Relaxed structures: F-43m BP(110) on C2/c ZnSiO3(110)

5 cells of BP(110) on 2 of ZnSiO3(110), with [1-12] along [001]; the film is strained by −1.7% and −4.7% in the plane and +1.3% along its normal. The learned potential PET-MAD placed the film on the substrate, for up to three pairs of terminations. DFT then relaxed up to 6 Å on each side of the interface, with the rest of the substrate held and the rest of the film rigid, and the same atoms of each slab alone.

The interface (70 B, 72 O, 70 P, 24 Si and 24 Zn atoms), relaxed in r2SCAN+rVV10:
260
Lattice="5.2836 0 0 1.7977 12.8521 0 0 0 56" pbc="T T F"
O 5.619 5.266 7.189
O 3.876 11.692 7.189
O 0.412 2.439 7.692
O 3.953 8.865 7.692
Zn 1.426 0.516 7.832
Zn 4.966 6.942 7.832
Si 5.714 4.017 8.163
Si 3.971 10.443 8.163
O 3.279 6.35 8.612
O 6.82 12.776 8.612
Zn 4.292 1.723 8.862
Zn 2.549 8.149 8.862
O 4.341 3.978 9.165
O 1.712 4.188 9.182
O 2.599 10.404 9.165
O 5.253 10.614 9.182
O 2.535 1.088 9.395
O 6.075 7.514 9.395
Si 3.084 5.01 9.475
Si 6.625 11.436 9.475
Si 2.087 1.399 10.916
O 0.555 2.017 10.894
Si 5.628 7.824 10.916
O 4.095 8.443 10.894
O 2.975 5.383 11.048
O 6.516 11.809 11.048
O 3.216 2.472 11.434
O 1.473 8.898 11.434
Zn 1.373 4.825 11.886
Zn 4.913 11.251 11.886
O 2.109 0.181 11.998
Si 4.729 2.445 12.046
O 5.65 6.607 11.998
Si 2.986 8.871 12.046
O 5.099 3.924 12.551
O 3.356 10.35 12.551
Zn 4.018 5.697 12.76
Zn 2.275 12.123 12.76
O 4.785 1.278 13.178
O 3.042 7.704 13.178
O 2.351 5.031 13.676
O 5.892 11.457 13.676
Zn 3.119 0.612 14.095
Zn 1.376 7.038 14.095
O 2.037 2.385 14.304
O 5.577 8.811 14.304
Si 2.346 3.879 14.831
O 4.993 6.125 14.765
Si 5.886 10.305 14.831
O 3.25 12.55 14.765
Zn 0.477 1.469 14.947
Zn 4.018 7.895 14.947
O 3.812 3.898 15.546
O 2.069 10.325 15.546
O 4.2 0.829 15.867
O 1.171 4.26 15.906
Si 4.987 4.975 15.922
O 2.457 7.255 15.867
O 4.711 10.686 15.906
Si 3.244 11.401 15.922
Si 3.892 1.363 17.358
O 2.425 2.078 17.374
O 4.679 5.509 17.413
Si 2.149 7.789 17.358
O 5.966 8.504 17.374
O 2.936 11.935 17.413
O 5.067 2.44 17.735
O 3.324 8.866 17.735
Zn 3.119 4.87 18.333
Zn 6.659 11.296 18.333
Si 1.25 2.46 18.449
Si 4.79 8.886 18.449
O 3.886 0.214 18.516
O 2.143 6.64 18.516
O 1.559 3.953 18.977
O 5.099 10.379 18.977
Zn 5.76 5.726 19.186
Zn 4.018 12.152 19.186
O 1.244 1.307 19.604
O 4.785 7.733 19.604
O 4.094 5.06 20.102
O 2.351 11.486 20.102
Zn 4.862 0.641 20.521
Zn 3.119 7.067 20.521
O 2.075 8.834 20.642
O 3.854 2.424 20.772
Si 2.272 10.321 21.226
O 4.994 12.601 21.231
Zn 2.254 1.556 21.348
Si 4.111 3.938 21.304
O 1.471 6.18 21.345
Zn 5.796 7.941 21.332
O 5.546 3.984 22.069
O 4.176 7.33 22.146
O 3.636 10.45 22.079
O 6.254 10.545 22.177
O 0.795 0.928 22.389
O 2.897 4.235 22.354
Si 4.899 11.428 22.368
Si 1.462 5.008 22.487
Si 3.767 7.741 23.629
O 2.16 8.101 23.729
Si 0.723 1.32 23.946
O 4.778 11.943 23.902
O 4.858 8.947 23.961
O 1.312 5.399 24.062
O 4.605 2.135 24.17
O 1.998 2.29 24.341
O 3.986 6.511 24.636
Si 6.368 8.981 24.583
O 1.847 10.358 24.766
O 0.692 0.147 25.057
Si 3.37 2.259 25.163
Zn 6.151 11.985 25.264
Zn 3.503 11.211 25.413
Zn 2.633 5.389 25.506
Zn 5.607 6.224 25.632
O 5.905 8.317 26.049
O 3.578 3.578 26.104
O 3.435 0.964 26.218
P 0.882 3.108 27.302
B 6.347 8.892 27.303
B 4.335 3.732 27.383
B 4.367 11.378 27.389
P 2.597 0.421 27.509
B 2.712 6.309 27.468
P 2.815 8.199 27.521
P 6.199 10.83 27.47
P 4.484 5.64 27.563
B 0.978 1.294 27.731
P 3.513 3.051 29.032
B 1.723 3.69 29.028
P 1.823 5.624 29.047
P 5.422 8.233 29.048
P 5.262 0.464 29.112
B 3.482 1.132 29.099
B 5.35 6.31 29.122
B 3.617 8.861 29.101
P 3.558 10.775 29.053
B 1.763 11.399 29.103
P 2.642 0.479 30.713
B 0.864 1.143 30.723
P 0.895 3.064 30.677
B 4.393 3.708 30.662
P 4.461 5.637 30.706
B 2.674 6.273 30.687
P 2.735 8.198 30.708
B 6.235 8.857 30.687
P 6.212 10.775 30.72
B 4.418 11.409 30.689
P 5.298 0.489 32.332
B 3.517 1.139 32.32
P 3.55 3.065 32.305
B 1.762 3.706 32.305
P 1.81 5.629 32.313
B 5.309 6.274 32.324
P 5.351 8.199 32.312
B 3.565 8.843 32.327
P 3.573 10.769 32.318
B 1.789 11.417 32.329
P 2.67 0.49 33.937
B 0.885 1.133 33.938
P 0.916 3.061 33.937
B 4.415 3.704 33.938
P 4.446 5.631 33.937
B 2.661 6.274 33.938
P 2.692 8.202 33.937
B 6.191 8.845 33.938
P 6.222 10.772 33.937
B 4.437 11.415 33.938
P 5.312 0.49 35.558
B 3.527 1.133 35.559
P 3.558 3.061 35.558
B 1.773 3.704 35.559
P 1.804 5.631 35.558
B 5.303 6.274 35.559
P 5.334 8.202 35.558
B 3.549 8.845 35.559
P 3.58 10.772 35.558
B 1.795 11.415 35.559
P 2.67 0.49 37.179
B 0.885 1.133 37.179
P 0.916 3.061 37.179
B 4.415 3.704 37.179
P 4.446 5.631 37.179
B 2.661 6.274 37.179
P 2.692 8.202 37.179
B 6.191 8.845 37.179
P 6.222 10.772 37.179
B 4.437 11.415 37.179
P 5.312 0.49 38.8
B 3.527 1.133 38.8
P 3.558 3.061 38.8
B 1.773 3.704 38.8
P 1.804 5.631 38.8
B 5.303 6.274 38.8
P 5.334 8.202 38.8
B 3.549 8.845 38.8
P 3.58 10.772 38.8
B 1.795 11.415 38.8
P 2.67 0.49 40.42
B 0.885 1.133 40.421
P 0.916 3.061 40.42
B 4.415 3.704 40.421
P 4.446 5.631 40.42
B 2.661 6.274 40.421
P 2.692 8.202 40.42
B 6.191 8.845 40.421
P 6.222 10.772 40.42
B 4.437 11.415 40.421
P 5.312 0.49 42.041
B 3.527 1.133 42.042
P 3.558 3.061 42.041
B 1.773 3.704 42.042
P 1.804 5.631 42.041
B 5.303 6.274 42.042
P 5.334 8.202 42.041
B 3.549 8.845 42.042
P 3.58 10.772 42.041
B 1.795 11.415 42.042
P 2.67 0.49 43.662
B 0.885 1.133 43.662
P 0.916 3.061 43.662
B 4.415 3.704 43.662
P 4.446 5.631 43.662
B 2.661 6.274 43.662
P 2.692 8.202 43.662
B 6.191 8.845 43.662
P 6.222 10.772 43.662
B 4.437 11.415 43.662
P 5.315 0.493 45.291
B 3.526 1.135 45.267
P 3.561 3.064 45.291
B 1.772 3.706 45.267
P 1.807 5.634 45.291
B 5.302 6.276 45.267
P 5.337 8.205 45.291
B 3.548 8.846 45.267
P 3.583 10.775 45.291
B 1.794 11.417 45.267
P 2.666 0.485 46.897
B 0.883 1.138 46.938
P 0.912 3.055 46.897
B 4.413 3.708 46.938
P 4.442 5.626 46.897
B 2.659 6.279 46.938
P 2.688 8.196 46.897
B 6.188 8.849 46.938
P 6.218 10.767 46.897
B 4.435 11.42 46.938
B 3.772 1.259 48.212
B 2.018 3.83 48.212
B 5.548 6.4 48.212
B 3.794 8.97 48.212
B 2.04 11.541 48.212
P 0.132 0.512 48.725
P 3.662 3.083 48.725
P 1.908 5.653 48.725
P 5.438 8.224 48.725
P 3.684 10.794 48.725

The strained slab of F-43m BP(110) alone (70 B and 70 P atoms), relaxed in r2SCAN+rVV10:
140
Lattice="5.2836 0 0 1.7977 12.8521 0 0 0 34.56" pbc="T T F"
P 2.68 0.445 6.528
P 0.926 3.015 6.528
P 4.456 5.585 6.529
P 2.701 8.156 6.529
P 6.231 10.727 6.528
B 1.027 1.185 7.048
B 4.558 3.755 7.048
B 2.804 6.326 7.049
B 6.333 8.897 7.048
B 4.579 11.467 7.048
B 3.413 1.059 8.338
B 1.659 3.63 8.338
B 5.189 6.201 8.338
B 3.435 8.771 8.338
B 1.68 11.341 8.338
P 5.196 0.406 8.363
P 3.443 2.976 8.363
P 1.689 5.547 8.363
P 5.218 8.118 8.363
P 3.464 10.688 8.362
P 2.555 0.411 9.97
B 0.77 1.055 10.001
P 0.802 2.982 9.971
B 4.3 3.625 10.002
P 4.332 5.553 9.97
B 2.547 6.196 10.002
P 2.578 8.123 9.971
B 6.076 8.767 10.001
P 6.108 10.694 9.97
B 4.322 11.336 10
P 5.191 0.409 11.609
B 3.408 1.052 11.602
P 3.438 2.979 11.61
B 1.655 3.623 11.602
P 1.684 5.55 11.609
B 5.184 6.194 11.602
P 5.214 8.12 11.609
B 3.431 8.765 11.603
P 3.46 10.691 11.609
B 1.676 11.335 11.602
P 2.551 0.41 13.224
B 0.766 1.053 13.224
P 0.797 2.981 13.224
B 4.296 3.624 13.224
P 4.327 5.551 13.224
B 2.542 6.194 13.224
P 2.573 8.121 13.224
B 6.072 8.764 13.224
P 6.102 10.692 13.224
B 4.318 11.335 13.224
P 5.193 0.41 14.845
B 3.408 1.053 14.845
P 3.439 2.981 14.845
B 1.654 3.624 14.845
P 1.685 5.551 14.845
B 5.184 6.194 14.845
P 5.215 8.121 14.845
B 3.43 8.764 14.845
P 3.461 10.692 14.845
B 1.676 11.335 14.845
P 2.551 0.41 16.465
B 0.766 1.053 16.466
P 0.797 2.981 16.465
B 4.296 3.624 16.466
P 4.327 5.551 16.465
B 2.542 6.194 16.466
P 2.573 8.121 16.465
B 6.072 8.764 16.466
P 6.102 10.692 16.465
B 4.318 11.335 16.466
P 5.193 0.41 18.086
B 3.408 1.053 18.087
P 3.439 2.981 18.086
B 1.654 3.624 18.087
P 1.685 5.551 18.086
B 5.184 6.194 18.087
P 5.215 8.121 18.086
B 3.43 8.764 18.087
P 3.461 10.692 18.086
B 1.676 11.335 18.087
P 2.551 0.41 19.707
B 0.766 1.053 19.707
P 0.797 2.981 19.707
B 4.296 3.624 19.707
P 4.327 5.551 19.707
B 2.542 6.194 19.707
P 2.573 8.121 19.707
B 6.072 8.764 19.707
P 6.102 10.692 19.707
B 4.318 11.335 19.707
P 5.193 0.41 21.328
B 3.408 1.053 21.328
P 3.439 2.981 21.328
B 1.654 3.624 21.328
P 1.685 5.551 21.328
B 5.184 6.194 21.328
P 5.215 8.121 21.328
B 3.43 8.764 21.328
P 3.461 10.692 21.328
B 1.676 11.335 21.328
P 2.551 0.41 22.948
B 0.766 1.053 22.949
P 0.797 2.981 22.948
B 4.296 3.624 22.949
P 4.327 5.551 22.948
B 2.542 6.194 22.949
P 2.573 8.121 22.948
B 6.072 8.764 22.949
P 6.102 10.692 22.948
B 4.318 11.335 22.949
P 5.196 0.413 24.578
B 3.407 1.055 24.554
P 3.441 2.983 24.578
B 1.653 3.625 24.554
P 1.688 5.554 24.578
B 5.183 6.196 24.554
P 5.217 8.124 24.578
B 3.429 8.766 24.554
P 3.463 10.695 24.578
B 1.675 11.336 24.554
P 2.547 0.405 26.184
B 0.764 1.058 26.225
P 0.793 2.975 26.184
B 4.293 3.628 26.225
P 4.323 5.546 26.184
B 2.54 6.199 26.225
P 2.569 8.116 26.184
B 6.069 8.769 26.225
P 6.098 10.686 26.184
B 4.315 11.339 26.225
B 3.653 1.179 27.498
B 1.899 3.749 27.498
B 5.429 6.32 27.498
B 3.675 8.89 27.498
B 1.921 11.461 27.498
P 5.296 0.432 28.012
P 3.543 3.003 28.012
P 1.789 5.573 28.012
P 5.318 8.143 28.012
P 3.564 10.714 28.012
